Relaxed structures from a DFT study of an adlayer of CH3 on Ni(111)

They can include metastable forms and reference structures, such as a clean host or a free molecule. Learned potentials proposed many of the starting structures, and made any amorphous part.

A slab (C5H15Ni64, net moment 37.8 μB), relaxed in rev-vdW-DF2 with the first 32 atoms held:
84
Lattice="9.8909 0 0 -4.9455 8.5658 0 0 0 22.5" pbc="T T F"
Ni 0 0 6
Ni 2.473 0 6
Ni 4.946 0 6
Ni 7.418 0 6
Ni -1.236 2.141 6
Ni 1.236 2.141 6
Ni 3.709 2.141 6
Ni 6.182 2.141 6
Ni -2.473 4.283 6
Ni 0 4.283 6
Ni 2.473 4.283 6
Ni 4.946 4.283 6
Ni -3.709 6.424 6
Ni -1.236 6.424 6
Ni 1.236 6.424 6
Ni 3.709 6.424 6
Ni 0 1.428 8.019
Ni 2.473 1.428 8.019
Ni 4.946 1.428 8.019
Ni 7.418 1.428 8.019
Ni -1.236 3.569 8.019
Ni 1.236 3.569 8.019
Ni 3.709 3.569 8.019
Ni 6.182 3.569 8.019
Ni -2.473 5.71 8.019
Ni 0 5.71 8.019
Ni 2.473 5.71 8.019
Ni 4.946 5.71 8.019
Ni -3.709 7.852 8.019
Ni -1.236 7.852 8.019
Ni 1.236 7.852 8.019
Ni 3.709 7.852 8.019
Ni 1.252 0.707 10.035
Ni 3.716 0.711 10.016
Ni 6.173 0.72 10.046
Ni 8.659 0.712 10.015
Ni 7.423 2.835 10.047
Ni 0 2.858 10.036
Ni 2.473 2.85 10.039
Ni 4.968 2.86 10.046
Ni -1.229 4.999 10.039
Ni 1.241 4.994 10.018
Ni 3.712 4.986 10.037
Ni 6.186 4.992 10.017
Ni -2.475 7.126 10.034
Ni 0.013 7.138 10.037
Ni 2.482 7.13 10.039
Ni 4.948 7.148 10.034
Ni -0.001 0.016 12.042
Ni 1.258 2.114 12.049
Ni 3.725 2.158 11.982
Ni -2.448 4.261 11.982
Ni -1.251 6.42 12.049
Ni 3.732 6.438 12.048
Ni 6.178 6.401 12.04
Ni -2.441 8.557 12.04
Ni 2.459 8.554 11.982
Ni -1.231 2.143 12.054
Ni 0.011 4.31 12.057
Ni 2.453 4.263 12.058
Ni 4.951 4.27 12.054
Ni 1.273 6.4 12.057
Ni 0.017 8.561 12.054
Ni 6.192 2.136 12.179
C 0.019 1.409 13.619
C 1.246 4.991 13.644
C 4.961 5.718 13.618
C -1.242 7.845 13.619
H 0.934 1.902 14.035
H 4.078 6.264 14.036
H -1.275 6.806 14.033
H -0.006 0.387 14.068
H -0.85 1.956 14.054
C 6.197 2.126 14.129
H 0.341 4.498 14.075
H 2.126 4.451 14.073
H 4.925 4.693 14.056
H 1.274 6.02 14.078
H 5.859 6.21 14.063
H -0.337 8.326 14.058
H -2.117 8.377 14.063
H 6.69 1.214 14.505
H 5.161 2.153 14.504
H 6.739 3.008 14.508

A slab (C5H15Ni64, net moment 37.7 μB), relaxed in rev-vdW-DF2 with the first 32 atoms held:
84
Lattice="9.8909 0 0 -4.9455 8.5658 0 0 0 22.5" pbc="T T F"
Ni 0 0 6
Ni 2.473 0 6
Ni 4.946 0 6
Ni 7.418 0 6
Ni -1.236 2.141 6
Ni 1.236 2.141 6
Ni 3.709 2.141 6
Ni 6.182 2.141 6
Ni -2.473 4.283 6
Ni 0 4.283 6
Ni 2.473 4.283 6
Ni 4.946 4.283 6
Ni -3.709 6.424 6
Ni -1.236 6.424 6
Ni 1.236 6.424 6
Ni 3.709 6.424 6
Ni 0 1.428 8.019
Ni 2.473 1.428 8.019
Ni 4.946 1.428 8.019
Ni 7.418 1.428 8.019
Ni -1.236 3.569 8.019
Ni 1.236 3.569 8.019
Ni 3.709 3.569 8.019
Ni 6.182 3.569 8.019
Ni -2.473 5.71 8.019
Ni 0 5.71 8.019
Ni 2.473 5.71 8.019
Ni 4.946 5.71 8.019
Ni -3.709 7.852 8.019
Ni -1.236 7.852 8.019
Ni 1.236 7.852 8.019
Ni 3.709 7.852 8.019
Ni 1.241 0.715 10.019
Ni 3.721 0.712 10.021
Ni 6.184 0.711 10.018
Ni 8.658 0.711 10.016
Ni 0.01 2.863 10.039
Ni 4.951 2.864 10.043
Ni -1.23 4.994 10.016
Ni 1.236 5.007 10.044
Ni 3.714 4.992 10.014
Ni 6.193 4.986 10.029
Ni -2.466 7.123 10.035
Ni 2.48 7.118 10.033
Ni 4.953 7.146 10.036
Ni 2.476 2.84 10.053
Ni 7.42 2.84 10.057
Ni 0.01 7.139 10.069
Ni 0.018 0.018 12.045
Ni 8.66 2.109 12.048
Ni -2.432 4.267 12.04
Ni 2.463 4.272 11.986
Ni 4.952 4.301 12.042
Ni -3.707 6.441 12.042
Ni 3.724 6.42 12.041
Ni -2.459 8.545 11.974
Ni 2.482 8.542 11.973
Ni 4.939 0.001 12.055
Ni 1.254 2.145 12.072
Ni 3.709 2.144 12.068
Ni 6.192 2.135 12.059
Ni 0.011 4.319 12.057
Ni -1.23 6.411 12.065
Ni 1.293 6.452 12.167
C 0.006 1.414 13.618
C 4.948 1.45 13.615
C -1.269 4.961 13.64
C 4.994 5.704 13.618
H -0.896 1.916 14.048
H 0.892 1.956 14.038
H 4.068 1.997 14.04
H 5.854 1.959 14.032
H 5.013 4.666 14.036
H 5.908 6.212 14.018
H 0.031 0.393 14.068
H 4.926 0.435 14.071
H -2.148 4.406 14.051
H -0.363 4.486 14.085
H -1.323 5.988 14.072
H 4.133 6.211 14.099
C 1.564 6.699 14.091
H 2.243 7.519 14.38
H 1.952 5.754 14.506
H 0.576 6.9 14.533

A slab (C5H15Ni64, net moment 37.7 μB), relaxed in rev-vdW-DF2 with the first 32 atoms held:
84
Lattice="9.8909 0 0 -4.9455 8.5658 0 0 0 22.5" pbc="T T F"
Ni 0 0 6
Ni 2.473 0 6
Ni 4.946 0 6
Ni 7.418 0 6
Ni -1.236 2.141 6
Ni 1.236 2.141 6
Ni 3.709 2.141 6
Ni 6.182 2.141 6
Ni -2.473 4.283 6
Ni 0 4.283 6
Ni 2.473 4.283 6
Ni 4.946 4.283 6
Ni -3.709 6.424 6
Ni -1.236 6.424 6
Ni 1.236 6.424 6
Ni 3.709 6.424 6
Ni 0 1.428 8.019
Ni 2.473 1.428 8.019
Ni 4.946 1.428 8.019
Ni 7.418 1.428 8.019
Ni -1.236 3.569 8.019
Ni 1.236 3.569 8.019
Ni 3.709 3.569 8.019
Ni 6.182 3.569 8.019
Ni -2.473 5.71 8.019
Ni 0 5.71 8.019
Ni 2.473 5.71 8.019
Ni 4.946 5.71 8.019
Ni -3.709 7.852 8.019
Ni -1.236 7.852 8.019
Ni 1.236 7.852 8.019
Ni 3.709 7.852 8.019
Ni 1.241 0.716 10.019
Ni 3.721 0.712 10.021
Ni 6.184 0.712 10.018
Ni 8.658 0.711 10.016
Ni 0.01 2.864 10.039
Ni 4.951 2.864 10.043
Ni -1.23 4.994 10.016
Ni 1.236 5.008 10.044
Ni 3.714 4.993 10.014
Ni 6.193 4.987 10.029
Ni -2.466 7.123 10.035
Ni 2.48 7.119 10.033
Ni 4.954 7.146 10.036
Ni 2.476 2.84 10.053
Ni 7.42 2.84 10.057
Ni 0.01 7.139 10.069
Ni 0.018 0.018 12.045
Ni 8.66 2.109 12.048
Ni -2.431 4.267 12.04
Ni 2.464 4.273 11.986
Ni 4.952 4.301 12.041
Ni -3.707 6.441 12.042
Ni 3.724 6.421 12.041
Ni -2.459 8.545 11.973
Ni 2.482 8.542 11.972
Ni 4.94 0.001 12.054
Ni 1.254 2.146 12.071
Ni 3.709 2.144 12.067
Ni 6.192 2.135 12.059
Ni 0.011 4.32 12.057
Ni -1.23 6.411 12.065
Ni 1.293 6.453 12.167
C 0.007 1.415 13.618
C 4.947 1.45 13.614
C -1.268 4.962 13.64
C 4.994 5.703 13.617
H -0.894 1.918 14.047
H 0.894 1.957 14.036
H 4.067 1.998 14.037
H 5.853 1.96 14.031
H 5.014 4.666 14.037
H 5.908 6.211 14.018
H 0.032 0.394 14.069
H 4.924 0.436 14.072
H -2.146 4.407 14.051
H -0.362 4.488 14.085
H -1.323 5.989 14.072
H 4.133 6.211 14.098
C 1.562 6.703 14.091
H 2.242 7.521 14.382
H 1.946 5.757 14.508
H 0.573 6.907 14.529

A slab (C5H15Ni64, net moment 37.6 μB), relaxed in rev-vdW-DF2 with the first 32 atoms held:
84
Lattice="9.8909 0 0 -4.9455 8.5658 0 0 0 22.5" pbc="T T F"
Ni 0 0 6
Ni 2.473 0 6
Ni 4.946 0 6
Ni 7.418 0 6
Ni -1.236 2.141 6
Ni 1.236 2.141 6
Ni 3.709 2.141 6
Ni 6.182 2.141 6
Ni -2.473 4.283 6
Ni 0 4.283 6
Ni 2.473 4.283 6
Ni 4.946 4.283 6
Ni -3.709 6.424 6
Ni -1.236 6.424 6
Ni 1.236 6.424 6
Ni 3.709 6.424 6
Ni 0 1.428 8.019
Ni 2.473 1.428 8.019
Ni 4.946 1.428 8.019
Ni 7.418 1.428 8.019
Ni -1.236 3.569 8.019
Ni 1.236 3.569 8.019
Ni 3.709 3.569 8.019
Ni 6.182 3.569 8.019
Ni -2.473 5.71 8.019
Ni 0 5.71 8.019
Ni 2.473 5.71 8.019
Ni 4.946 5.71 8.019
Ni -3.709 7.852 8.019
Ni -1.236 7.852 8.019
Ni 1.236 7.852 8.019
Ni 3.709 7.852 8.019
Ni 1.242 0.711 10.017
Ni 3.708 0.713 10.013
Ni 6.195 0.715 10.019
Ni 8.662 0.71 10.025
Ni 2.476 2.854 10.026
Ni 7.424 2.855 10.024
Ni -1.229 4.993 10.017
Ni 1.241 4.989 10.027
Ni 3.717 4.995 10.013
Ni 6.178 5.006 10.043
Ni 0.005 7.128 10.012
Ni 4.958 7.12 10.044
Ni 4.958 2.849 10.067
Ni 0.005 2.851 10.074
Ni -2.467 7.135 10.064
Ni 2.479 7.143 10.065
Ni 3.728 2.11 12.044
Ni 2.504 4.291 12.016
Ni 7.405 4.29 11.974
Ni 1.227 6.44 12.043
Ni 4.954 8.538 11.974
Ni 0.012 8.563 11.959
Ni 2.485 0.002 12.051
Ni -1.226 2.138 12.072
Ni 1.241 2.133 12.059
Ni 6.195 2.142 12.069
Ni 0.002 4.276 12.06
Ni 4.946 4.291 12.066
Ni -1.22 6.422 12.052
Ni 3.726 6.405 12.067
Ni 2.488 8.561 12.07
Ni -3.66 6.443 12.185
C 7.432 1.426 13.618
C 2.487 1.46 13.617
C 3.646 4.952 13.64
C 0.045 5.689 13.616
H 7.43 0.392 14.047
H 6.536 1.94 14.047
H 1.591 2.009 14.011
H 3.378 1.996 14.03
H 2.744 4.427 14.036
H 0.068 4.641 14.015
H 0.955 6.194 14.027
H 2.473 0.466 14.108
H 8.323 1.941 14.057
H 4.527 4.433 14.083
H 3.631 5.972 14.086
H -0.821 6.18 14.104
C -3.473 6.526 14.129
H 6.46 5.496 14.518
H 5.523 7.033 14.523
H -2.587 7.065 14.495

A slab (C6H18Ni64, net moment 37.7 μB), relaxed in rev-vdW-DF2 with the first 32 atoms held:
88
Lattice="9.8909 0 0 -4.9455 8.5658 0 0 0 22.5" pbc="T T F"
Ni 0 0 6
Ni 2.473 0 6
Ni 4.946 0 6
Ni 7.418 0 6
Ni -1.236 2.141 6
Ni 1.236 2.141 6
Ni 3.709 2.141 6
Ni 6.182 2.141 6
Ni -2.473 4.283 6
Ni 0 4.283 6
Ni 2.473 4.283 6
Ni 4.946 4.283 6
Ni -3.709 6.424 6
Ni -1.236 6.424 6
Ni 1.236 6.424 6
Ni 3.709 6.424 6
Ni 0 1.428 8.019
Ni 2.473 1.428 8.019
Ni 4.946 1.428 8.019
Ni 7.418 1.428 8.019
Ni -1.236 3.569 8.019
Ni 1.236 3.569 8.019
Ni 3.709 3.569 8.019
Ni 6.182 3.569 8.019
Ni -2.473 5.71 8.019
Ni 0 5.71 8.019
Ni 2.473 5.71 8.019
Ni 4.946 5.71 8.019
Ni -3.709 7.852 8.019
Ni -1.236 7.852 8.019
Ni 1.236 7.852 8.019
Ni 3.709 7.852 8.019
Ni 1.252 0.709 10.039
Ni 6.182 0.705 10.018
Ni 8.656 0.711 10.029
Ni 0.004 2.849 10.013
Ni 2.477 2.851 10.025
Ni 4.953 2.852 10.024
Ni 7.42 2.855 10.038
Ni -1.226 4.997 10.029
Ni 1.248 4.989 10.032
Ni 3.712 5.015 10.039
Ni 6.18 4.99 10.026
Ni -0.01 7.136 10.043
Ni 2.49 7.138 10.035
Ni 4.958 7.125 10.035
Ni -2.467 7.151 10.049
Ni 3.707 0.708 10.061
Ni 1.212 2.133 12.045
Ni 3.697 2.143 12.022
Ni 6.208 2.11 12.037
Ni -1.201 2.152 12.043
Ni 0.038 4.263 12.044
Ni 2.501 4.302 12.047
Ni 4.938 4.273 12.023
Ni 7.402 4.275 12.018
Ni -3.692 6.418 12.041
Ni 1.246 6.403 11.982
Ni 4.957 8.542 11.98
Ni 7.407 0.005 12.052
Ni -1.22 6.416 12.058
Ni 0.02 8.559 12.069
Ni 2.468 0.034 12.178
Ni 3.717 6.483 12.157
C -0.039 2.879 13.646
C 3.746 3.565 13.604
C -2.443 5.598 13.604
C 6.162 0.751 13.651
H 6.133 1.798 14.044
H 3.757 2.539 14.033
H -0.042 3.924 14.045
H 4.647 4.075 14.021
H -2.463 4.553 14.005
H -1.513 6.061 14.018
C 2.327 0.18 14.123
H 5.268 0.239 14.08
H 7.045 0.274 14.123
H -0.952 2.389 14.066
H 0.823 2.373 14.123
H 2.871 4.09 14.056
H -3.29 6.129 14.085
C 3.783 6.851 14.081
H 4.082 7.869 14.382
H 2.428 1.2 14.517
H 4.495 6.141 14.527
H 2.777 6.647 14.486
H -1.806 8.135 14.547
H -3.583 8.341 14.47

A slab (C6H18Ni64, net moment 37.7 μB), relaxed in rev-vdW-DF2 with the first 32 atoms held:
88
Lattice="9.8909 0 0 -4.9455 8.5658 0 0 0 22.5" pbc="T T F"
Ni 0 0 6
Ni 2.473 0 6
Ni 4.946 0 6
Ni 7.418 0 6
Ni -1.236 2.141 6
Ni 1.236 2.141 6
Ni 3.709 2.141 6
Ni 6.182 2.141 6
Ni -2.473 4.283 6
Ni 0 4.283 6
Ni 2.473 4.283 6
Ni 4.946 4.283 6
Ni -3.709 6.424 6
Ni -1.236 6.424 6
Ni 1.236 6.424 6
Ni 3.709 6.424 6
Ni 0 1.428 8.019
Ni 2.473 1.428 8.019
Ni 4.946 1.428 8.019
Ni 7.418 1.428 8.019
Ni -1.236 3.569 8.019
Ni 1.236 3.569 8.019
Ni 3.709 3.569 8.019
Ni 6.182 3.569 8.019
Ni -2.473 5.71 8.019
Ni 0 5.71 8.019
Ni 2.473 5.71 8.019
Ni 4.946 5.71 8.019
Ni -3.709 7.852 8.019
Ni -1.236 7.852 8.019
Ni 1.236 7.852 8.019
Ni 3.709 7.852 8.019
Ni 1.228 0.707 10.044
Ni 3.72 0.713 10.04
Ni 6.19 0.709 10.014
Ni 2.471 2.845 10.031
Ni 0.005 2.853 10.009
Ni 4.956 2.851 10.024
Ni 7.428 2.857 10.038
Ni -1.221 4.998 10.025
Ni 1.249 5.003 10.05
Ni 3.713 4.998 10.013
Ni 6.179 4.988 10.032
Ni -2.46 7.133 10.018
Ni 2.467 7.137 10.037
Ni 4.961 7.138 10.036
Ni 8.665 0.699 10.055
Ni 0.009 7.13 10.075
Ni 2.484 0.01 11.984
Ni -1.198 2.146 12.032
Ni 3.689 2.134 12.04
Ni 6.216 2.121 12.027
Ni 0.031 4.255 12.025
Ni 2.503 4.285 12.035
Ni 4.939 4.267 12.034
Ni 7.411 4.286 12.028
Ni -3.695 6.415 12.042
Ni 3.717 6.44 11.98
Ni 4.964 0.006 12.069
Ni 7.405 0.001 12.05
Ni 1.213 2.115 12.055
Ni -1.226 6.429 12.055
Ni 1.26 6.381 12.177
Ni 4.953 8.499 12.165
C 6.168 0.83 13.643
C -0.023 2.858 13.637
C 3.757 3.541 13.613
C -2.438 5.666 13.616
H 6.19 1.875 14.039
H 3.752 2.494 14.012
H 4.678 4.021 14.03
H -2.41 4.621 14.015
H -1.538 6.177 14.037
H 7.022 0.301 14.113
H 5.244 0.365 14.064
H -0.917 2.342 14.059
H 0.859 2.341 14.082
H -0.04 3.884 14.062
H 2.903 4.052 14.099
H -3.314 6.148 14.095
C 1.416 6.24 14.121
C 4.912 8.138 14.09
H 4.617 7.12 14.393
H 9.14 0.28 14.534
H 1.312 5.219 14.512
H 2.382 6.641 14.468
H 0.606 6.852 14.548
H -3.975 8.348 14.496

A slab (C6H18Ni64, net moment 37.7 μB), relaxed in rev-vdW-DF2 with the first 32 atoms held:
88
Lattice="9.8909 0 0 -4.9455 8.5658 0 0 0 22.5" pbc="T T F"
Ni 0 0 6
Ni 2.473 0 6
Ni 4.946 0 6
Ni 7.418 0 6
Ni -1.236 2.141 6
Ni 1.236 2.141 6
Ni 3.709 2.141 6
Ni 6.182 2.141 6
Ni -2.473 4.283 6
Ni 0 4.283 6
Ni 2.473 4.283 6
Ni 4.946 4.283 6
Ni -3.709 6.424 6
Ni -1.236 6.424 6
Ni 1.236 6.424 6
Ni 3.709 6.424 6
Ni 0 1.428 8.019
Ni 2.473 1.428 8.019
Ni 4.946 1.428 8.019
Ni 7.418 1.428 8.019
Ni -1.236 3.569 8.019
Ni 1.236 3.569 8.019
Ni 3.709 3.569 8.019
Ni 6.182 3.569 8.019
Ni -2.473 5.71 8.019
Ni 0 5.71 8.019
Ni 2.473 5.71 8.019
Ni 4.946 5.71 8.019
Ni -3.709 7.852 8.019
Ni -1.236 7.852 8.019
Ni 1.236 7.852 8.019
Ni 3.709 7.852 8.019
Ni 1.25 0.697 10.046
Ni 3.712 0.73 10.043
Ni 6.179 0.709 10.024
Ni 8.679 0.702 10.047
Ni -0.002 2.835 10.029
Ni 2.484 2.859 10.048
Ni 7.425 2.852 10.031
Ni -1.235 4.998 10.027
Ni 1.245 4.991 10.015
Ni 3.718 4.993 10.032
Ni 6.183 4.994 10.015
Ni -2.47 7.136 10.027
Ni 0.013 7.132 10.024
Ni 2.486 7.152 10.028
Ni 4.942 2.848 10.053
Ni 4.948 7.142 10.059
Ni 7.431 0.025 12.034
Ni 1.244 2.138 11.999
Ni 6.177 2.123 12.019
Ni -2.459 4.305 12.045
Ni -0.004 4.257 11.979
Ni 4.986 4.278 12.041
Ni -1.195 6.408 12.028
Ni 1.267 6.407 12.022
Ni 3.705 6.437 12.042
Ni 6.175 6.394 12.043
Ni -0.005 8.548 12.026
Ni -2.448 8.557 12.044
Ni -1.222 2.144 12.063
Ni 2.465 4.279 12.052
Ni 3.697 2.182 12.175
Ni -4.881 8.556 12.175
C 7.35 1.466 13.61
C 6.247 4.977 13.648
C 2.43 5.756 13.626
C -1.103 7.727 13.619
H 6.462 1.994 14.028
H 8.243 1.984 14.038
H 7.161 4.459 14.037
H -1.114 6.677 14.009
H -0.181 8.187 14.044
C 0.287 0.017 14.119
H 7.342 0.448 14.061
C 3.556 2.34 14.12
H 5.382 4.451 14.103
H 2.359 4.738 14.067
H 6.266 5.991 14.1
H 3.35 6.222 14.052
H 1.572 6.323 14.06
H -1.953 8.254 14.092
H 0.426 1.051 14.474
H 4.305 1.653 14.544
H 2.557 2.032 14.47
H 3.758 3.346 14.512
H -3.832 7.975 14.511
H 4.295 8.189 14.543

A slab (C6H18Ni64, net moment 37.6 μB), relaxed in rev-vdW-DF2 with the first 32 atoms held:
88
Lattice="9.8909 0 0 -4.9455 8.5658 0 0 0 22.5" pbc="T T F"
Ni 0 0 6
Ni 2.473 0 6
Ni 4.946 0 6
Ni 7.418 0 6
Ni -1.236 2.141 6
Ni 1.236 2.141 6
Ni 3.709 2.141 6
Ni 6.182 2.141 6
Ni -2.473 4.283 6
Ni 0 4.283 6
Ni 2.473 4.283 6
Ni 4.946 4.283 6
Ni -3.709 6.424 6
Ni -1.236 6.424 6
Ni 1.236 6.424 6
Ni 3.709 6.424 6
Ni 0 1.428 8.019
Ni 2.473 1.428 8.019
Ni 4.946 1.428 8.019
Ni 7.418 1.428 8.019
Ni -1.236 3.569 8.019
Ni 1.236 3.569 8.019
Ni 3.709 3.569 8.019
Ni 6.182 3.569 8.019
Ni -2.473 5.71 8.019
Ni 0 5.71 8.019
Ni 2.473 5.71 8.019
Ni 4.946 5.71 8.019
Ni -3.709 7.852 8.019
Ni -1.236 7.852 8.019
Ni 1.236 7.852 8.019
Ni 3.709 7.852 8.019
Ni 6.181 0.711 10.01
Ni 8.663 0.709 10.009
Ni 7.421 2.846 10.034
Ni 0.015 2.859 10.032
Ni 4.946 2.859 10.033
Ni -1.23 4.999 10.013
Ni 1.236 5.007 10.041
Ni 3.712 4.992 10.01
Ni 6.192 4.99 10.024
Ni 2.481 7.117 10.031
Ni 4.954 7.147 10.035
Ni 1.258 0.703 10.051
Ni 3.705 0.7 10.05
Ni 2.476 2.834 10.054
Ni -2.465 7.137 10.058
Ni 0.01 7.142 10.065
Ni 0.005 0.018 12.047
Ni 6.201 2.144 12.024
Ni 8.653 2.113 12.014
Ni -2.432 4.272 12.027
Ni 0.014 4.319 12.049
Ni 2.46 4.27 11.982
Ni 4.943 4.296 12.023
Ni 3.722 6.416 12.043
Ni 6.176 6.423 12.033
Ni 2.482 8.538 11.962
Ni 4.957 0.011 12.051
Ni 1.245 2.145 12.071
Ni 3.716 2.142 12.067
Ni -1.221 6.4 12.055
Ni 1.29 6.452 12.168
Ni -2.456 8.516 12.184
C -0.11 1.465 13.612
C 5.068 1.536 13.614
C -1.26 4.886 13.646
C 4.95 5.629 13.625
H -1.017 1.976 14.018
H 0.767 2.008 14.042
H 4.189 2.075 14.043
H 5.97 2.081 13.996
H -2.136 4.314 14.039
H 4.889 4.584 14.02
H -0.105 0.451 14.071
H 5.09 0.538 14.093
H -0.355 4.386 14.066
H -1.305 5.884 14.121
H 5.878 6.056 14.059
H 4.104 6.173 14.096
C 1.53 6.701 14.094
C -2.42 8.332 14.133
H 2.227 7.503 14.39
H 2.507 0.792 14.53
H 1.89 5.746 14.511
H 0.544 6.925 14.529
H -3.294 7.795 14.528
H -1.512 7.838 14.51

A slab (C7H21Ni64, net moment 37.6 μB), relaxed in rev-vdW-DF2 with the first 32 atoms held:
92
Lattice="9.8909 0 0 -4.9455 8.5658 0 0 0 22.5" pbc="T T F"
Ni 0 0 6
Ni 2.473 0 6
Ni 4.946 0 6
Ni 7.418 0 6
Ni -1.236 2.141 6
Ni 1.236 2.141 6
Ni 3.709 2.141 6
Ni 6.182 2.141 6
Ni -2.473 4.283 6
Ni 0 4.283 6
Ni 2.473 4.283 6
Ni 4.946 4.283 6
Ni -3.709 6.424 6
Ni -1.236 6.424 6
Ni 1.236 6.424 6
Ni 3.709 6.424 6
Ni 0 1.428 8.019
Ni 2.473 1.428 8.019
Ni 4.946 1.428 8.019
Ni 7.418 1.428 8.019
Ni -1.236 3.569 8.019
Ni 1.236 3.569 8.019
Ni 3.709 3.569 8.019
Ni 6.182 3.569 8.019
Ni -2.473 5.71 8.019
Ni 0 5.71 8.019
Ni 2.473 5.71 8.019
Ni 4.946 5.71 8.019
Ni -3.709 7.852 8.019
Ni -1.236 7.852 8.019
Ni 1.236 7.852 8.019
Ni 3.709 7.852 8.019
Ni 1.261 0.704 10.042
Ni 3.721 0.703 10.044
Ni 6.184 0.73 10.041
Ni 8.649 0.708 10.021
Ni 0.004 2.852 10.025
Ni 2.469 2.85 10.044
Ni 4.954 2.861 10.044
Ni -1.231 4.994 10.013
Ni 3.7 4.98 10.041
Ni 6.187 4.994 10.025
Ni -2.465 7.146 10.049
Ni 0.006 7.133 10.025
Ni 2.485 7.127 10.022
Ni 4.955 7.146 10.021
Ni 7.413 2.848 10.05
Ni 1.251 4.986 10.05
Ni 0.004 0.021 12.021
Ni 1.238 2.128 12.039
Ni 3.718 2.136 11.991
Ni 8.644 2.12 12.019
Ni -2.436 4.277 12.033
Ni -0.003 4.301 12.036
Ni 4.95 4.29 12.042
Ni -3.704 6.447 12.017
Ni -1.242 6.396 12.036
Ni 1.271 6.409 12.019
Ni 3.743 6.41 12.02
Ni 2.461 8.544 12.021
Ni 0.02 8.559 12.04
Ni 6.166 2.183 12.17
Ni 2.455 4.234 12.17
Ni -2.412 8.56 12.169
C -0.128 1.394 13.617
C -1.228 4.993 13.646
C 5.002 5.838 13.615
C 1.347 7.737 13.617
H -0.198 0.368 14.048
H -1.006 1.949 14.023
H 5.923 6.322 14.019
H 4.149 6.412 14.047
H 1.304 6.698 14.022
C 2.748 0.049 14.113
H 0.77 1.851 14.073
C 6.016 2.331 14.115
C 2.404 4.021 14.114
H -2.121 4.493 14.081
H -0.348 4.467 14.076
H 4.948 4.832 14.073
H -1.211 6.015 14.082
H 2.268 8.19 14.05
H 0.5 8.286 14.072
H 2.905 1.081 14.466
H 6.809 1.696 14.539
H 5.043 1.952 14.467
H 6.148 3.346 14.515
H 3.217 3.365 14.465
H 1.458 3.63 14.515
H 2.561 5.024 14.54
H -1.384 7.993 14.513
H -3.144 8.244 14.537

A slab (C7H21Ni64, net moment 37.6 μB), relaxed in rev-vdW-DF2 with the first 32 atoms held:
92
Lattice="9.8909 0 0 -4.9455 8.5658 0 0 0 22.5" pbc="T T F"
Ni 0 0 6
Ni 2.473 0 6
Ni 4.946 0 6
Ni 7.418 0 6
Ni -1.236 2.141 6
Ni 1.236 2.141 6
Ni 3.709 2.141 6
Ni 6.182 2.141 6
Ni -2.473 4.283 6
Ni 0 4.283 6
Ni 2.473 4.283 6
Ni 4.946 4.283 6
Ni -3.709 6.424 6
Ni -1.236 6.424 6
Ni 1.236 6.424 6
Ni 3.709 6.424 6
Ni 0 1.428 8.019
Ni 2.473 1.428 8.019
Ni 4.946 1.428 8.019
Ni 7.418 1.428 8.019
Ni -1.236 3.569 8.019
Ni 1.236 3.569 8.019
Ni 3.709 3.569 8.019
Ni 6.182 3.569 8.019
Ni -2.473 5.71 8.019
Ni 0 5.71 8.019
Ni 2.473 5.71 8.019
Ni 4.946 5.71 8.019
Ni -3.709 7.852 8.019
Ni -1.236 7.852 8.019
Ni 1.236 7.852 8.019
Ni 3.709 7.852 8.019
Ni 3.711 0.72 10.044
Ni 6.197 0.709 10.044
Ni 8.662 0.711 10.025
Ni 4.966 2.84 10.042
Ni 7.415 2.845 10.049
Ni 0.005 2.852 10.012
Ni 2.477 2.853 10.025
Ni -1.232 4.994 10.025
Ni 1.24 5.005 10.05
Ni 3.712 5.004 10.021
Ni 6.18 4.985 10.021
Ni -0.001 7.127 10.044
Ni 2.46 7.128 10.041
Ni 4.961 7.133 10.022
Ni -2.463 7.154 10.041
Ni 1.252 0.706 10.05
Ni 1.218 2.135 12.036
Ni 3.72 2.147 12.039
Ni -1.216 2.161 12.036
Ni 0.023 4.254 12.033
Ni 2.485 4.303 12.019
Ni 4.928 4.269 12.022
Ni 7.399 4.267 12.018
Ni -3.68 6.402 12.02
Ni -1.241 6.417 12.042
Ni 3.721 6.446 12.022
Ni -4.915 8.543 12.019
Ni 0.008 8.561 11.992
Ni 2.488 8.552 12.041
Ni 2.507 0.04 12.171
Ni 6.216 2.091 12.169
Ni 1.191 6.418 12.169
C 0.007 2.848 13.647
C 3.675 3.699 13.618
C -2.559 5.598 13.616
C 3.864 7.814 13.618
H 2.755 4.181 14.026
H -2.515 4.559 14.022
H -3.481 6.05 14.049
H 4.741 8.371 14.023
C 2.667 0.191 14.114
C 6.275 1.874 14.112
H -0.871 2.324 14.082
H 0.902 2.347 14.076
H 3.728 2.692 14.074
H -0.004 3.871 14.082
H 4.528 4.271 14.05
H -1.713 6.148 14.073
C 0.984 6.476 14.113
H 3.932 6.79 14.053
H 2.965 8.273 14.073
H 2.534 1.206 14.514
H 5.459 1.222 14.465
H 7.22 1.478 14.511
H 6.125 2.879 14.536
H 0.171 5.851 14.511
H 1.932 6.109 14.536
H 0.824 7.507 14.468
H -3.069 8.119 14.54
H -1.304 8.379 14.466
